Relaxed structures: Pm-3m TaIr3(111) on I4/mmm NbPd3(112)

2 cells of TaIr3(111) on 2 of NbPd3(112), with [10-1] along [1-10]; the film is strained by +2.0% and +0.3% in the plane and −0.3% along its normal. The learned potential PET-MAD placed the film on the substrate, for up to three pairs of terminations. DFT then relaxed up to 6 Å on each side of the interface, with the rest of the substrate held and the rest of the film rigid, and the same atoms of each slab alone.

The interface (36 Ir, 12 Nb, 36 Pd and 12 Ta atoms), relaxed in r2SCAN+rVV10:
96
Lattice="0 5.5102 0 -9.7102 0 0 0 0 38.4" pbc="T T F"
Pd -7.815 0.001 6.835
Pd -2.959 0.001 6.835
Pd -5.422 1.378 6.898
Pd -0.567 1.378 6.898
Pd -5.422 4.139 6.903
Pd -0.567 4.139 6.903
Nb -7.787 2.757 7.066
Nb -2.932 2.757 7.066
Nb -6.27 5.51 9.065
Nb -1.415 5.51 9.065
Pd -8.681 1.377 9.168
Pd -3.825 1.377 9.168
Pd -6.232 2.754 9.152
Pd -1.377 2.754 9.152
Pd -8.679 4.133 9.168
Pd -3.824 4.133 9.168
Pd -9.545 0 11.416
Pd -4.69 0 11.416
Pd -7.118 1.378 11.416
Pd -2.263 1.378 11.416
Nb -9.545 2.755 11.416
Nb -4.69 2.755 11.416
Pd -7.118 4.133 11.416
Pd -2.263 4.133 11.416
Nb -8.007 0 13.667
Nb -3.137 0 13.682
Pd -5.567 1.379 13.671
Pd -0.72 1.375 13.684
Pd -8.002 2.755 13.664
Pd -3.147 2.755 13.662
Pd -5.567 4.131 13.671
Pd -0.72 4.135 13.684
Pd -6.45 -0.001 15.906
Pd -8.863 1.378 15.93
Pd -3.997 1.38 15.931
Nb -6.413 2.755 15.947
Nb -1.552 2.755 15.922
Pd -8.863 4.131 15.93
Pd -3.997 4.13 15.932
Pd -1.609 0 15.961
Nb -4.975 0 18.15
Pd -7.311 1.387 18.165
Pd -2.476 1.364 18.221
Pd -4.918 2.755 18.189
Pd -0.09 2.755 18.172
Pd -7.311 4.122 18.165
Pd -2.476 4.145 18.221
Nb -9.704 5.51 18.347
Ir -5.62 1.378 20.437
Ir -5.62 4.131 20.437
Ir -8.07 0 20.456
Ir -0.81 1.408 20.451
Ta -8.067 2.755 20.474
Ir -3.192 2.755 20.512
Ir -0.81 4.101 20.451
Ta -3.182 0 20.569
Ta -9.672 0 22.629
Ta -4.81 2.755 22.635
Ir -7.251 1.378 22.666
Ir -2.389 1.371 22.703
Ir -9.648 2.755 22.684
Ir -7.251 4.131 22.666
Ir -2.389 4.138 22.704
Ir -4.819 5.51 22.669
Ir -1.573 -0.001 24.917
Ir -8.856 1.379 24.908
Ir -4.005 1.378 24.91
Ir -6.427 2.755 24.909
Ir -8.856 4.13 24.907
Ir -4.005 4.131 24.911
Ta -6.433 0 24.951
Ta -1.567 2.755 24.962
Ir -5.605 1.377 27.141
Ir -0.751 1.378 27.142
Ta -8.033 2.754 27.14
Ir -3.179 2.754 27.141
Ir -5.606 4.133 27.142
Ir -0.75 4.132 27.141
Ir -8.034 5.509 27.141
Ta -3.178 5.509 27.14
Ir -7.216 1.375 29.383
Ir -2.361 1.375 29.381
Ir -9.647 2.753 29.384
Ir -7.216 4.13 29.381
Ir -2.361 4.13 29.383
Ir -4.792 5.508 29.384
Ta -9.643 0 29.45
Ta -4.788 2.755 29.45
Ta -1.543 2.749 31.522
Ta -6.398 5.504 31.522
Ir -8.832 1.355 31.567
Ir -3.979 1.393 31.567
Ir -6.365 2.75 31.571
Ir -8.834 4.148 31.567
Ir -3.977 4.11 31.567
Ir -1.51 5.505 31.571

The strained slab of Pm-3m TaIr3(111) alone (36 Ir and 12 Ta atoms), relaxed in r2SCAN+rVV10:
48
Lattice="0 5.5102 0 -9.7102 0 0 0 0 25.6" pbc="T T F"
Ir -8.146 0.001 7.277
Ta -3.236 0.001 7.301
Ir -0.794 1.349 7.285
Ir -5.648 1.408 7.285
Ta -8.092 2.756 7.301
Ir -3.291 2.756 7.277
Ir -5.649 4.104 7.285
Ir -0.793 4.163 7.285
Ta 0.001 0.001 9.391
Ta -4.854 2.756 9.391
Ir -4.835 0.001 9.45
Ir -7.288 1.385 9.451
Ir -2.433 1.373 9.451
Ir -9.69 2.756 9.45
Ir -7.289 4.128 9.451
Ir -2.433 4.14 9.451
Ta -6.458 0.001 11.712
Ir -1.613 0.001 11.683
Ir -8.887 1.38 11.685
Ir -4.032 1.378 11.685
Ir -6.468 2.756 11.683
Ta -1.603 2.756 11.712
Ir -8.887 4.133 11.685
Ir -4.032 4.135 11.685
Ir -8.07 0.001 13.912
Ta -3.215 0.001 13.911
Ir -5.642 1.378 13.912
Ir -0.787 1.38 13.913
Ta -8.07 2.756 13.911
Ir -3.215 2.756 13.912
Ir -5.642 4.135 13.913
Ir -0.787 4.133 13.912
Ta -9.68 0.002 16.221
Ir -4.828 0 16.154
Ir -7.253 1.377 16.153
Ir -2.397 1.377 16.152
Ir -9.684 2.755 16.154
Ta -4.825 2.757 16.221
Ir -7.252 4.132 16.152
Ir -2.398 4.132 16.153
Ir -8.869 1.357 18.338
Ir -4.016 1.395 18.338
Ir -6.401 2.752 18.342
Ta -1.579 2.751 18.293
Ir -4.014 4.112 18.338
Ir -8.871 4.15 18.338
Ta -6.434 5.506 18.293
Ir -1.546 5.507 18.342
